Relaxed structures: P-3m1 CaMg2Sb2(10-11) on Pn-3m SiC2N4(111)

4 cells of CaMg2Sb2(10-11) on 2 of SiC2N4(111), with [1-210] along [10-1]; the film is strained by +0.9% and −4.9% in the plane and +1.0% along its normal. The learned potential PET-MAD placed the film on the substrate, for up to three pairs of terminations. DFT then relaxed up to 6 Å on each side of the interface, with the rest of the substrate held and the rest of the film rigid, and the same atoms of each slab alone.

The interface (40 C, 28 Ca, 56 Mg, 80 N, 56 Sb and 20 Si atoms), relaxed in r2SCAN+rVV10:
280
Lattice="9.3895 0 0 0 16.2631 0 0 0 56" pbc="T T F"
N 8.793 0.703 7.226
N 4.098 8.834 7.226
C 9.077 0.356 8.322
C 4.383 8.488 8.322
N 6.001 3.001 8.543
C 7.084 3.463 8.526
N 8.239 3.871 8.462
N 1.306 11.133 8.543
C 2.39 11.594 8.526
N 3.544 12.003 8.462
N 3.278 3.529 8.745
C 2.34 4.25 8.724
N 1.425 5.08 8.677
Si 9.178 5.194 8.698
N 8.463 6.671 8.699
N 7.972 11.661 8.745
C 7.035 12.382 8.724
N 6.119 13.211 8.677
Si 4.483 13.326 8.698
N 3.768 14.803 8.699
C 8.73 7.87 8.8
C 4.036 16.002 8.8
N 4.189 0.91 8.855
N 8.883 9.041 8.855
Si 4.546 2.525 9.295
Si 9.241 10.656 9.295
N 4.8 8.114 9.461
N 0.105 16.245 9.461
N 4.724 2.707 10.912
N 0.029 10.838 10.912
Si 0.005 -0.001 11.094
Si 4.7 8.131 11.094
N 9.386 1.574 11.732
N 3.327 7.348 11.726
N 6.063 7.349 11.737
N 4.691 9.706 11.732
N 1.368 15.481 11.737
N 8.022 15.479 11.726
C 0 2.711 12.109
C 4.695 2.711 12.109
C 2.347 6.776 12.109
C 7.042 6.776 12.109
C 0 10.842 12.109
C 4.695 10.842 12.109
C 2.347 14.908 12.109
C 7.042 14.908 12.109
N 0 3.844 12.51
N 1.366 6.21 12.51
N 8.024 6.21 12.51
N 4.695 11.975 12.51
N 3.329 14.341 12.51
N 6.061 14.341 12.51
Si 0 5.421 13.067
Si 4.695 13.553 13.067
N 4.695 2.711 13.311
N 0 10.842 13.311
N 0 5.421 14.74
N 4.695 13.553 14.74
Si 4.695 2.711 14.984
Si 0 10.842 14.984
N 3.329 1.922 15.542
N 6.061 1.922 15.542
N 4.695 4.288 15.542
N 1.366 10.053 15.542
N 8.024 10.053 15.542
N 0 12.419 15.542
C 2.347 1.355 15.942
C 7.042 1.355 15.942
C 0 5.421 15.942
C 4.695 5.421 15.942
C 2.347 9.487 15.942
C 7.042 9.487 15.942
C 0 13.553 15.942
C 4.695 13.553 15.942
N 1.366 0.789 16.343
N 8.024 0.789 16.343
N 4.695 6.554 16.343
N 3.329 8.92 16.343
N 6.061 8.92 16.343
N 0 14.686 16.343
Si 0 0 16.901
Si 4.695 8.132 16.901
N 0 5.421 17.144
N 4.695 13.553 17.144
N 0 0 18.573
N 4.695 8.132 18.573
Si 0 5.421 18.817
Si 4.695 13.553 18.817
N 1.366 4.632 19.375
N 8.024 4.632 19.375
N 0 6.998 19.375
N 3.329 12.764 19.375
N 6.061 12.764 19.375
N 4.695 15.13 19.375
C 0 0 19.776
C 4.695 0 19.776
C 2.347 4.066 19.776
C 7.042 4.066 19.776
C 0 8.132 19.776
C 4.695 8.132 19.776
C 2.347 12.197 19.776
C 7.042 12.197 19.776
N 4.73 1.137 20.143
N 3.347 3.494 20.106
N 9.355 9.269 20.145
N 1.347 11.626 20.105
N 6.077 3.486 20.184
N 8.007 11.617 20.184
Si 4.695 2.704 20.74
Si 0 10.836 20.74
N 0.034 0.014 20.984
N 4.662 8.146 20.984
N 4.632 2.666 22.415
N 0.063 10.8 22.416
Si 9.21 0.508 22.564
Si 4.882 8.638 22.564
N 9.281 2.212 22.703
N 4.813 10.341 22.705
C 3.765 3.317 23.031
N 1.585 6.712 23.01
C 0.935 11.445 23.03
N 3.119 14.842 23.011
C 9.233 3.351 23.062
N 6.399 8.113 23.103
C 4.86 11.481 23.063
N 7.694 16.248 23.107
C 2.603 7.321 23.227
C 2.102 15.452 23.226
N 9.05 4.504 23.461
C 7.411 7.603 23.487
N 3.626 7.935 23.511
N 5.044 12.634 23.46
C 6.683 15.735 23.488
N 1.079 16.069 23.508
N 2.944 3.929 23.65
N 1.761 12.053 23.648
Si 0.355 6.017 23.984
N 8.434 7.148 23.979
Si 4.35 14.147 23.984
N 5.66 15.277 23.977
Mg 3.494 4.098 25.551
Mg 8.054 4.133 25.568
Mg 1.217 12.227 25.55
Mg 6.046 12.265 25.566
Sb 5.812 5.593 26.205
Sb 8.288 13.724 26.203
Sb 1.155 5.621 26.342
Sb 3.554 13.751 26.343
Ca 3.6 7.815 26.426
Ca 1.111 15.947 26.427
Ca 8.172 7.773 26.6
Ca 5.927 15.903 26.599
Sb 8.191 1.733 26.817
Sb 5.91 9.865 26.816
Sb 3.516 1.663 26.887
Sb 1.195 9.794 26.889
Mg 1.165 2.978 27.658
Mg 5.813 3.098 27.679
Mg 3.546 11.109 27.658
Mg 8.287 11.229 27.679
Mg 5.86 6.031 29.009
Mg 8.242 14.162 29.008
Mg 1.145 6.179 29.183
Mg 3.567 14.31 29.183
Sb 3.541 7.477 29.775
Sb 8.172 7.479 29.819
Sb 1.171 15.609 29.775
Sb 5.929 15.611 29.819
Ca 3.537 1.487 30.115
Ca 8.224 1.493 30.11
Ca 1.175 9.618 30.116
Ca 5.878 9.625 30.109
Sb 1.18 3.641 30.422
Sb 3.532 11.773 30.423
Sb 5.877 3.599 30.496
Sb 8.225 11.73 30.495
Mg 3.53 4.996 31.212
Mg 8.225 4.996 31.212
Mg 1.182 13.128 31.212
Mg 5.877 13.128 31.212
Mg 3.529 7.907 32.622
Mg 8.224 7.907 32.622
Mg 1.182 16.039 32.622
Mg 5.877 16.039 32.622
Sb 3.529 1.154 33.388
Sb 8.224 1.154 33.388
Sb 1.182 9.286 33.388
Sb 5.877 9.286 33.388
Ca 1.182 3.288 33.711
Ca 5.877 3.288 33.711
Ca 3.529 11.42 33.711
Ca 8.224 11.42 33.711
Sb 3.53 5.424 34.033
Sb 8.224 5.424 34.033
Sb 1.182 13.555 34.033
Sb 5.877 13.555 34.033
Mg 1.182 6.803 34.8
Mg 5.877 6.803 34.8
Mg 3.53 14.934 34.8
Mg 8.225 14.934 34.8
Mg 3.529 1.582 36.21
Mg 8.224 1.582 36.21
Mg 1.182 9.714 36.21
Mg 5.877 9.714 36.21
Sb 1.182 2.961 36.976
Sb 5.877 2.961 36.976
Sb 3.529 11.092 36.976
Sb 8.224 11.092 36.976
Ca 3.529 5.095 37.299
Ca 8.224 5.095 37.299
Ca 1.182 13.227 37.299
Ca 5.877 13.227 37.299
Sb 1.182 7.23 37.621
Sb 5.877 7.23 37.621
Sb 3.53 15.362 37.621
Sb 8.224 15.362 37.621
Mg 1.182 0.478 38.388
Mg 5.877 0.478 38.388
Mg 3.53 8.609 38.388
Mg 8.225 8.609 38.388
Mg 1.182 3.389 39.798
Mg 5.877 3.389 39.798
Mg 3.529 11.52 39.798
Mg 8.224 11.52 39.798
Sb 3.529 4.767 40.565
Sb 8.224 4.767 40.565
Sb 1.182 12.899 40.565
Sb 5.877 12.899 40.565
Ca 1.182 6.902 40.887
Ca 5.877 6.902 40.887
Ca 3.529 15.033 40.887
Ca 8.224 15.033 40.887
Sb 1.182 0.905 41.21
Sb 5.877 0.905 41.21
Sb 3.53 9.037 41.21
Sb 8.224 9.037 41.21
Mg 3.53 2.284 41.976
Mg 8.225 2.284 41.976
Mg 1.182 10.416 41.976
Mg 5.877 10.416 41.976
Mg 3.529 5.195 43.386
Mg 8.224 5.195 43.386
Mg 1.182 13.327 43.386
Mg 5.877 13.327 43.386
Sb 1.182 6.574 44.153
Sb 5.877 6.574 44.153
Sb 3.529 14.705 44.153
Sb 8.224 14.705 44.153
Ca 1.183 0.561 44.499
Ca 5.877 0.561 44.499
Ca 3.53 8.693 44.499
Ca 8.225 8.693 44.499
Sb 3.53 2.714 44.79
Sb 8.224 2.714 44.79
Sb 1.182 10.845 44.79
Sb 5.877 10.845 44.79
Mg 1.185 4.116 45.59
Mg 5.879 4.116 45.59
Mg 3.532 12.248 45.59
Mg 8.227 12.248 45.59
Mg 1.181 7.049 46.951
Mg 5.876 7.049 46.951
Mg 3.529 15.181 46.951
Mg 8.224 15.181 46.951
Sb 1.181 0.286 47.78
Sb 5.876 0.286 47.78
Sb 3.528 8.418 47.78
Sb 8.223 8.418 47.78
Ca 3.528 2.366 47.945
Ca 8.223 2.366 47.945
Ca 1.181 10.498 47.945
Ca 5.875 10.498 47.945
Sb 1.181 4.493 48.455
Sb 5.876 4.493 48.455
Sb 3.529 12.624 48.455
Sb 8.223 12.624 48.455
Mg 3.529 5.907 48.835
Mg 8.224 5.907 48.835
Mg 1.182 14.038 48.835
Mg 5.877 14.038 48.835

The strained slab of P-3m1 CaMg2Sb2(10-11) alone (28 Ca, 56 Mg and 56 Sb atoms), relaxed in r2SCAN+rVV10:
140
Lattice="9.3895 0 0 0 16.2631 0 0 0 38.4" pbc="T T F"
Mg 3.529 4.279 7.664
Mg 8.224 4.279 7.664
Mg 1.182 12.41 7.664
Mg 5.877 12.41 7.664
Sb 1.182 5.696 8.029
Sb 5.877 5.696 8.029
Sb 3.53 13.828 8.029
Sb 8.224 13.827 8.029
Ca 3.53 7.818 8.561
Ca 8.224 7.818 8.561
Ca 1.182 15.95 8.561
Ca 5.877 15.95 8.561
Sb 3.53 1.765 8.704
Sb 8.225 1.765 8.703
Sb 1.182 9.896 8.704
Sb 5.877 9.897 8.703
Mg 1.182 3.133 9.549
Mg 5.877 3.133 9.549
Mg 3.53 11.264 9.549
Mg 8.224 11.264 9.549
Mg 1.183 6.067 10.903
Mg 5.878 6.067 10.903
Mg 3.531 14.198 10.903
Mg 8.225 14.198 10.903
Sb 3.531 7.462 11.696
Sb 8.225 7.462 11.695
Sb 1.183 15.593 11.696
Sb 5.878 15.593 11.695
Ca 3.53 1.486 11.996
Ca 8.225 1.486 11.996
Ca 1.183 9.617 11.996
Ca 5.878 9.617 11.996
Sb 1.183 3.611 12.356
Sb 5.878 3.611 12.356
Sb 3.531 11.742 12.356
Sb 8.225 11.742 12.356
Mg 3.531 4.99 13.097
Mg 8.226 4.99 13.097
Mg 1.183 13.122 13.097
Mg 5.878 13.122 13.097
Mg 3.53 7.901 14.507
Mg 8.225 7.901 14.507
Mg 1.183 16.033 14.507
Mg 5.878 16.033 14.507
Sb 3.53 1.148 15.274
Sb 8.225 1.148 15.274
Sb 1.183 9.28 15.274
Sb 5.878 9.28 15.274
Ca 1.183 3.282 15.596
Ca 5.878 3.282 15.596
Ca 3.53 11.414 15.596
Ca 8.225 11.414 15.596
Sb 3.53 5.418 15.919
Sb 8.225 5.418 15.919
Sb 1.183 13.549 15.919
Sb 5.878 13.549 15.919
Mg 1.183 6.797 16.686
Mg 5.878 6.797 16.686
Mg 3.531 14.928 16.686
Mg 8.226 14.928 16.686
Mg 3.53 1.576 18.096
Mg 8.225 1.576 18.096
Mg 1.183 9.708 18.096
Mg 5.878 9.708 18.096
Sb 1.183 2.955 18.862
Sb 5.878 2.955 18.862
Sb 3.53 11.086 18.862
Sb 8.225 11.086 18.862
Ca 3.53 5.089 19.184
Ca 8.225 5.089 19.184
Ca 1.183 13.221 19.184
Ca 5.878 13.221 19.184
Sb 1.183 7.224 19.507
Sb 5.878 7.224 19.507
Sb 3.53 15.356 19.507
Sb 8.225 15.356 19.507
Mg 1.183 0.472 20.274
Mg 5.878 0.472 20.274
Mg 3.531 8.603 20.274
Mg 8.226 8.603 20.274
Mg 1.183 3.383 21.684
Mg 5.878 3.383 21.684
Mg 3.53 11.514 21.684
Mg 8.225 11.514 21.684
Sb 3.53 4.761 22.45
Sb 8.225 4.761 22.45
Sb 1.183 12.893 22.45
Sb 5.878 12.893 22.45
Ca 1.183 6.896 22.773
Ca 5.878 6.896 22.773
Ca 3.53 15.027 22.773
Ca 8.225 15.027 22.773
Sb 1.183 0.899 23.095
Sb 5.878 0.899 23.095
Sb 3.53 9.031 23.095
Sb 8.225 9.031 23.095
Mg 3.531 2.278 23.862
Mg 8.226 2.278 23.862
Mg 1.183 10.41 23.862
Mg 5.878 10.41 23.862
Mg 3.53 5.189 25.272
Mg 8.225 5.189 25.272
Mg 1.183 13.321 25.272
Mg 5.878 13.321 25.272
Sb 1.183 6.568 26.038
Sb 5.878 6.568 26.038
Sb 3.53 14.699 26.038
Sb 8.225 14.699 26.038
Ca 1.184 0.555 26.384
Ca 5.878 0.555 26.384
Ca 3.531 8.687 26.384
Ca 8.226 8.687 26.384
Sb 3.53 2.708 26.675
Sb 8.225 2.708 26.675
Sb 1.183 10.839 26.675
Sb 5.878 10.839 26.675
Mg 1.186 4.11 27.476
Mg 5.88 4.11 27.476
Mg 3.533 12.242 27.476
Mg 8.228 12.242 27.476
Mg 1.183 7.043 28.836
Mg 5.877 7.043 28.836
Mg 3.53 15.175 28.836
Mg 8.225 15.175 28.836
Sb 1.182 0.28 29.666
Sb 5.877 0.28 29.666
Sb 3.529 8.412 29.666
Sb 8.224 8.412 29.666
Ca 3.529 2.36 29.83
Ca 8.224 2.36 29.83
Ca 1.182 10.492 29.83
Ca 5.876 10.492 29.83
Sb 1.182 4.487 30.341
Sb 5.877 4.487 30.341
Sb 3.53 12.618 30.341
Sb 8.224 12.618 30.341
Mg 3.53 5.901 30.721
Mg 8.225 5.901 30.721
Mg 1.183 14.032 30.721
Mg 5.878 14.032 30.721
